Relaxed structures from a DFT study of CH3F adsorbed on Si-terminated IrSi(011) (axes b < a < c)

They can include metastable forms and reference structures, such as a clean host or a free molecule. Learned potentials proposed many of the starting structures, and made any amorphous part.

A slab (CFH3Ir48Si48), relaxed in rev-vdW-DF2 with the first 48 atoms held:
101
Lattice="13.176 0 0 -5.5698 11.9409 0 0 0 25" pbc="T T F"
Si 6.923 2.416 6
Si -0.296 2.818 6
Si 2.237 5.401 6
Si 8.194 5.803 6
Si -2.449 8.386 6
Si 3.507 8.788 6
Si 6.04 11.371 6
Si -1.179 11.774 6
Ir 0.398 0.6 6.788
Ir 4.62 2.107 6.788
Ir 8.888 3.585 6.788
Ir -0.066 5.092 6.788
Ir 4.201 6.571 6.788
Ir 8.423 8.078 6.788
Ir -0.485 9.556 6.788
Ir 3.737 11.063 6.788
Ir 6.696 0.194 7.05
Ir 10.963 1.672 7.05
Ir 2.009 3.179 7.05
Ir 6.277 4.657 7.05
Ir -2.677 6.164 7.05
Ir 1.59 7.643 7.05
Ir 5.812 9.15 7.05
Ir -3.096 10.628 7.05
Si 2.703 0.961 7.837
Si 8.66 1.364 7.837
Si 11.193 3.947 7.837
Si 3.973 4.349 7.837
Si 6.506 6.932 7.837
Si -0.713 7.334 7.837
Si 1.82 9.917 7.837
Si 7.777 10.319 7.837
Si 12.434 0.724 8.916
Si 5.215 1.126 8.916
Si 7.747 3.709 8.916
Si 0.528 4.111 8.916
Si 3.061 6.694 8.916
Si 9.018 7.096 8.916
Si -1.625 9.68 8.916
Si 4.331 10.082 8.916
Ir 10.131 0.415 9.704
Ir 1.222 1.894 9.704
Ir 5.444 3.401 9.704
Ir 9.712 4.879 9.704
Ir 0.758 6.386 9.704
Ir 5.025 7.864 9.704
Ir -3.929 9.371 9.704
Ir 0.339 10.849 9.704
Ir 7.525 1.505 9.913
Ir -1.375 2.978 9.912
Ir 2.839 4.49 9.913
Ir 7.114 5.962 9.912
Ir -1.846 7.476 9.915
Ir 2.428 8.949 9.912
Ir 6.641 10.461 9.911
Ir -2.258 11.935 9.906
Si 3.514 2.274 10.748
Si 9.507 2.654 10.746
Si -1.173 5.26 10.749
Si 7.314 8.246 10.74
Si 0.136 8.624 10.745
Si 2.629 11.231 10.749
Si -4.552 11.61 10.742
Si 4.821 5.638 10.75
Si 0.124 2.161 11.885
Si 6.151 2.518 11.885
Si 8.613 5.143 11.882
Si 1.466 5.499 11.884
Si 3.924 8.129 11.884
Si -3.223 8.485 11.888
Si -0.76 11.116 11.881
Si 5.264 11.468 11.883
Ir 6.86 0.304 12.601
Ir 10.994 1.865 12.591
Ir 2.173 3.287 12.601
Ir 6.308 4.855 12.601
Ir -2.515 6.274 12.608
Ir 1.619 7.838 12.594
Ir 5.976 9.255 12.595
Ir -3.067 10.827 12.58
Ir 4.212 1.363 12.811
Ir 8.389 2.899 12.811
Ir -0.474 4.349 12.812
Ir 3.7 5.887 12.813
Ir 8.014 7.335 12.796
Ir -0.988 8.87 12.811
Ir 3.326 10.319 12.812
Ir 7.498 11.849 12.804
Si 9.113 0.662 13.416
Si 1.875 1.066 13.418
Si 4.427 3.646 13.413
Si 10.367 4.058 13.417
Si -0.259 6.633 13.416
Si 5.68 7.048 13.423
Si 8.218 9.623 13.42
Si 0.991 10.031 13.417
H -2.599 9.366 15.649
F 8.528 9.492 15.613
H -3.495 7.793 15.664
C -3.453 8.814 16.06
H -3.489 8.844 17.153

A slab (CFH3Ir48Si48), relaxed in rev-vdW-DF2 with the first 48 atoms held:
101
Lattice="13.176 0 0 -5.5698 11.9409 0 0 0 25" pbc="T T F"
Si 6.923 2.416 6
Si -0.296 2.818 6
Si 2.237 5.401 6
Si 8.194 5.803 6
Si -2.449 8.386 6
Si 3.507 8.788 6
Si 6.04 11.371 6
Si -1.179 11.774 6
Ir 0.398 0.6 6.788
Ir 4.62 2.107 6.788
Ir 8.888 3.585 6.788
Ir -0.066 5.092 6.788
Ir 4.201 6.571 6.788
Ir 8.423 8.078 6.788
Ir -0.485 9.556 6.788
Ir 3.737 11.063 6.788
Ir 6.696 0.194 7.05
Ir 10.963 1.672 7.05
Ir 2.009 3.179 7.05
Ir 6.277 4.657 7.05
Ir -2.677 6.164 7.05
Ir 1.59 7.643 7.05
Ir 5.812 9.15 7.05
Ir -3.096 10.628 7.05
Si 2.703 0.961 7.837
Si 8.66 1.364 7.837
Si 11.193 3.947 7.837
Si 3.973 4.349 7.837
Si 6.506 6.932 7.837
Si -0.713 7.334 7.837
Si 1.82 9.917 7.837
Si 7.777 10.319 7.837
Si 12.434 0.724 8.916
Si 5.215 1.126 8.916
Si 7.747 3.709 8.916
Si 0.528 4.111 8.916
Si 3.061 6.694 8.916
Si 9.018 7.096 8.916
Si -1.625 9.68 8.916
Si 4.331 10.082 8.916
Ir 10.131 0.415 9.704
Ir 1.222 1.894 9.704
Ir 5.444 3.401 9.704
Ir 9.712 4.879 9.704
Ir 0.758 6.386 9.704
Ir 5.025 7.864 9.704
Ir -3.929 9.371 9.704
Ir 0.339 10.849 9.704
Ir 7.524 1.505 9.911
Ir -1.374 2.979 9.906
Ir 2.839 4.491 9.913
Ir 7.115 5.963 9.912
Ir -1.847 7.476 9.913
Ir 2.427 8.947 9.912
Ir 6.643 10.461 9.916
Ir -2.258 11.934 9.912
Si 3.512 2.275 10.749
Si 9.507 2.655 10.741
Si -1.173 5.26 10.748
Si 4.82 5.639 10.746
Si 7.316 8.245 10.75
Si 2.627 11.231 10.741
Si -4.551 11.61 10.745
Si 0.134 8.624 10.75
Si 0.123 2.161 11.881
Si 6.147 2.512 11.883
Si 8.614 5.147 11.885
Si 1.465 5.503 11.885
Si 3.927 8.129 11.883
Si -3.22 8.485 11.884
Si -0.762 11.115 11.885
Si 5.267 11.47 11.888
Ir 6.86 0.3 12.596
Ir 10.993 1.872 12.579
Ir 2.174 3.29 12.602
Ir 6.308 4.851 12.591
Ir -2.513 6.272 12.601
Ir 1.622 7.841 12.601
Ir 5.975 9.26 12.609
Ir -3.067 10.824 12.594
Ir 4.21 1.363 12.812
Ir 8.381 2.894 12.804
Ir -0.474 4.349 12.811
Ir 3.703 5.885 12.811
Ir 8.016 7.335 12.813
Ir -0.986 8.873 12.814
Ir 3.328 10.321 12.797
Ir 7.502 11.856 12.811
Si 9.103 0.668 13.42
Si 1.874 1.075 13.417
Si 4.427 3.647 13.417
Si 10.364 4.051 13.417
Si -0.259 6.632 13.413
Si 5.681 7.043 13.418
Si 8.231 9.619 13.417
Si 0.994 10.033 13.423
F 9.412 0.541 15.615
H 11.465 0.52 15.667
H 5.082 10.844 15.651
C 5.067 11.86 16.063
H 5.022 11.873 17.156

A slab (CFH3Ir48Si48), relaxed in rev-vdW-DF2 with the first 48 atoms held:
101
Lattice="13.176 0 0 -5.5698 11.9409 0 0 0 25" pbc="T T F"
Si 6.923 2.416 6
Si -0.296 2.818 6
Si 2.237 5.401 6
Si 8.194 5.803 6
Si -2.449 8.386 6
Si 3.507 8.788 6
Si 6.04 11.371 6
Si -1.179 11.774 6
Ir 0.398 0.6 6.788
Ir 4.62 2.107 6.788
Ir 8.888 3.585 6.788
Ir -0.066 5.092 6.788
Ir 4.201 6.571 6.788
Ir 8.423 8.078 6.788
Ir -0.485 9.556 6.788
Ir 3.737 11.063 6.788
Ir 6.696 0.194 7.05
Ir 10.963 1.672 7.05
Ir 2.009 3.179 7.05
Ir 6.277 4.657 7.05
Ir -2.677 6.164 7.05
Ir 1.59 7.643 7.05
Ir 5.812 9.15 7.05
Ir -3.096 10.628 7.05
Si 2.703 0.961 7.837
Si 8.66 1.364 7.837
Si 11.193 3.947 7.837
Si 3.973 4.349 7.837
Si 6.506 6.932 7.837
Si -0.713 7.334 7.837
Si 1.82 9.917 7.837
Si 7.777 10.319 7.837
Si 12.434 0.724 8.916
Si 5.215 1.126 8.916
Si 7.747 3.709 8.916
Si 0.528 4.111 8.916
Si 3.061 6.694 8.916
Si 9.018 7.096 8.916
Si -1.625 9.68 8.916
Si 4.331 10.082 8.916
Ir 10.131 0.415 9.704
Ir 1.222 1.894 9.704
Ir 5.444 3.401 9.704
Ir 9.712 4.879 9.704
Ir 0.758 6.386 9.704
Ir 5.025 7.864 9.704
Ir -3.929 9.371 9.704
Ir 0.339 10.849 9.704
Ir 7.524 1.506 9.911
Ir -1.374 2.979 9.906
Ir 2.839 4.49 9.913
Ir 7.115 5.963 9.912
Ir -1.847 7.476 9.913
Ir 2.427 8.947 9.912
Ir 6.643 10.461 9.915
Ir -2.258 11.934 9.912
Si 3.512 2.275 10.749
Si 9.507 2.654 10.742
Si -1.173 5.26 10.748
Si 4.82 5.639 10.746
Si 7.316 8.245 10.749
Si 2.627 11.231 10.74
Si -4.551 11.61 10.745
Si 0.134 8.623 10.75
Si 0.123 2.161 11.881
Si 6.147 2.512 11.883
Si 8.614 5.146 11.886
Si 1.465 5.503 11.885
Si 3.927 8.128 11.883
Si -3.22 8.485 11.884
Si -0.762 11.114 11.885
Si 5.266 11.47 11.887
Ir 6.86 0.3 12.595
Ir 10.992 1.871 12.579
Ir 2.174 3.289 12.601
Ir 6.308 4.851 12.591
Ir -2.513 6.272 12.601
Ir 1.621 7.841 12.601
Ir 5.975 9.259 12.608
Ir -3.068 10.824 12.594
Ir 4.21 1.363 12.812
Ir 8.381 2.894 12.804
Ir -0.474 4.349 12.811
Ir 3.702 5.885 12.811
Ir 8.016 7.334 12.813
Ir -0.986 8.873 12.814
Ir 3.327 10.32 12.796
Ir 7.502 11.855 12.812
Si 9.102 0.668 13.42
Si 1.874 1.075 13.417
Si 4.427 3.647 13.417
Si 10.364 4.051 13.418
Si -0.26 6.631 13.413
Si 5.68 7.043 13.418
Si 8.23 9.619 13.416
Si 0.994 10.033 13.423
F 9.414 0.531 15.614
H 4.983 10.762 15.621
H 11.461 0.386 15.683
C 5.025 11.767 16.057
H 4.969 11.757 17.15

A slab (CFH3Ir48Si48), relaxed in rev-vdW-DF2 with the first 48 atoms held:
101
Lattice="13.176 0 0 -5.5698 11.9409 0 0 0 25" pbc="T T F"
Si 6.923 2.416 6
Si -0.296 2.818 6
Si 2.237 5.401 6
Si 8.194 5.803 6
Si -2.449 8.386 6
Si 3.507 8.788 6
Si 6.04 11.371 6
Si -1.179 11.774 6
Ir 0.398 0.6 6.788
Ir 4.62 2.107 6.788
Ir 8.888 3.585 6.788
Ir -0.066 5.092 6.788
Ir 4.201 6.571 6.788
Ir 8.423 8.078 6.788
Ir -0.485 9.556 6.788
Ir 3.737 11.063 6.788
Ir 6.696 0.194 7.05
Ir 10.963 1.672 7.05
Ir 2.009 3.179 7.05
Ir 6.277 4.657 7.05
Ir -2.677 6.164 7.05
Ir 1.59 7.643 7.05
Ir 5.812 9.15 7.05
Ir -3.096 10.628 7.05
Si 2.703 0.961 7.837
Si 8.66 1.364 7.837
Si 11.193 3.947 7.837
Si 3.973 4.349 7.837
Si 6.506 6.932 7.837
Si -0.713 7.334 7.837
Si 1.82 9.917 7.837
Si 7.777 10.319 7.837
Si 12.434 0.724 8.916
Si 5.215 1.126 8.916
Si 7.747 3.709 8.916
Si 0.528 4.111 8.916
Si 3.061 6.694 8.916
Si 9.018 7.096 8.916
Si -1.625 9.68 8.916
Si 4.331 10.082 8.916
Ir 10.131 0.415 9.704
Ir 1.222 1.894 9.704
Ir 5.444 3.401 9.704
Ir 9.712 4.879 9.704
Ir 0.758 6.386 9.704
Ir 5.025 7.864 9.704
Ir -3.929 9.371 9.704
Ir 0.339 10.849 9.704
Ir 7.526 1.505 9.915
Ir -1.375 2.978 9.912
Ir 2.838 4.491 9.911
Ir 7.115 5.965 9.906
Ir -1.848 7.476 9.913
Ir 2.429 8.948 9.912
Ir 6.642 10.461 9.913
Ir -2.259 11.932 9.912
Si 3.511 2.275 10.74
Si 9.509 2.654 10.745
Si -1.174 5.26 10.748
Si 4.82 5.64 10.741
Si 7.317 8.245 10.748
Si 0.134 8.625 10.746
Si 2.63 11.23 10.749
Si -4.552 11.609 10.75
Si 0.121 2.159 11.885
Si 6.15 2.514 11.888
Si 8.612 5.146 11.881
Si 1.46 5.497 11.883
Si 3.928 8.132 11.885
Si -3.222 8.488 11.884
Si -0.76 11.113 11.883
Si 5.269 11.47 11.884
Ir 6.858 0.303 12.608
Ir 10.992 1.868 12.594
Ir 2.173 3.285 12.595
Ir 6.306 4.856 12.579
Ir -2.513 6.275 12.601
Ir 1.621 7.836 12.591
Ir 5.976 9.257 12.601
Ir -3.065 10.826 12.601
Ir 4.211 1.365 12.797
Ir 8.385 2.9 12.811
Ir -0.477 4.348 12.812
Ir 3.695 5.879 12.804
Ir 8.015 7.334 12.811
Ir -0.984 8.87 12.811
Ir 3.329 10.319 12.813
Ir 7.503 11.858 12.813
Si 9.114 0.663 13.416
Si 1.877 1.077 13.423
Si 4.415 3.653 13.42
Si 10.364 4.06 13.417
Si -0.26 6.632 13.416
Si 5.678 7.036 13.418
Si 8.23 9.617 13.413
Si 0.994 10.028 13.418
F 4.723 3.522 15.616
H 5.934 1.863 15.654
H 6.774 3.467 15.669
C 5.936 2.88 16.065
H 5.89 2.895 17.158

A slab (CFH3Ir48Si48), relaxed in rev-vdW-DF2 with the first 48 atoms held:
101
Lattice="13.176 0 0 -5.5698 11.9409 0 0 0 25" pbc="T T F"
Si 6.923 2.416 6
Si -0.296 2.818 6
Si 2.237 5.401 6
Si 8.194 5.803 6
Si -2.449 8.386 6
Si 3.507 8.788 6
Si 6.04 11.371 6
Si -1.179 11.774 6
Ir 0.398 0.6 6.788
Ir 4.62 2.107 6.788
Ir 8.888 3.585 6.788
Ir -0.066 5.092 6.788
Ir 4.201 6.571 6.788
Ir 8.423 8.078 6.788
Ir -0.485 9.556 6.788
Ir 3.737 11.063 6.788
Ir 6.696 0.194 7.05
Ir 10.963 1.672 7.05
Ir 2.009 3.179 7.05
Ir 6.277 4.657 7.05
Ir -2.677 6.164 7.05
Ir 1.59 7.643 7.05
Ir 5.812 9.15 7.05
Ir -3.096 10.628 7.05
Si 2.703 0.961 7.837
Si 8.66 1.364 7.837
Si 11.193 3.947 7.837
Si 3.973 4.349 7.837
Si 6.506 6.932 7.837
Si -0.713 7.334 7.837
Si 1.82 9.917 7.837
Si 7.777 10.319 7.837
Si 12.434 0.724 8.916
Si 5.215 1.126 8.916
Si 7.747 3.709 8.916
Si 0.528 4.111 8.916
Si 3.061 6.694 8.916
Si 9.018 7.096 8.916
Si -1.625 9.68 8.916
Si 4.331 10.082 8.916
Ir 10.131 0.415 9.704
Ir 1.222 1.894 9.704
Ir 5.444 3.401 9.704
Ir 9.712 4.879 9.704
Ir 0.758 6.386 9.704
Ir 5.025 7.864 9.704
Ir -3.929 9.371 9.704
Ir 0.339 10.849 9.704
Ir 7.523 1.503 9.91
Ir -1.374 2.979 9.913
Ir 2.838 4.49 9.913
Ir 7.113 5.963 9.912
Ir -1.847 7.478 9.908
Ir 2.428 8.949 9.914
Ir 6.643 10.461 9.914
Ir -2.258 11.934 9.912
Si 3.515 2.274 10.748
Si 9.504 2.653 10.742
Si -1.176 5.265 10.737
Si 4.82 5.639 10.748
Si 7.319 8.243 10.749
Si 0.135 8.624 10.749
Si 2.631 11.23 10.75
Si -4.55 11.608 10.748
Si 0.124 2.151 11.881
Si 6.152 2.516 11.883
Si 8.611 5.146 11.885
Si 1.469 5.505 11.884
Si 3.924 8.131 11.885
Si -3.22 8.486 11.883
Si -0.76 11.117 11.884
Si 5.268 11.467 11.884
Ir 6.864 0.306 12.6
Ir 10.991 1.863 12.588
Ir 2.172 3.288 12.597
Ir 6.308 4.854 12.597
Ir -2.508 6.271 12.586
Ir 1.62 7.836 12.604
Ir 5.979 9.257 12.599
Ir -3.065 10.824 12.598
Ir 4.213 1.365 12.813
Ir 8.393 2.905 12.806
Ir -0.476 4.338 12.791
Ir 3.702 5.887 12.813
Ir 8.017 7.333 12.814
Ir -0.985 8.872 12.81
Ir 3.33 10.319 12.814
Ir 7.504 11.854 12.814
Si 9.116 0.664 13.421
Si 1.878 1.074 13.419
Si 4.426 3.648 13.416
Si 10.374 4.055 13.421
Si -0.265 6.625 13.415
Si 5.681 7.046 13.419
Si 8.232 9.616 13.418
Si 0.993 10.032 13.415
F 10.497 3.971 15.705
H 11.619 2.256 15.807
H -0.649 3.812 15.961
C 11.623 3.261 16.246
H 11.474 3.244 17.331
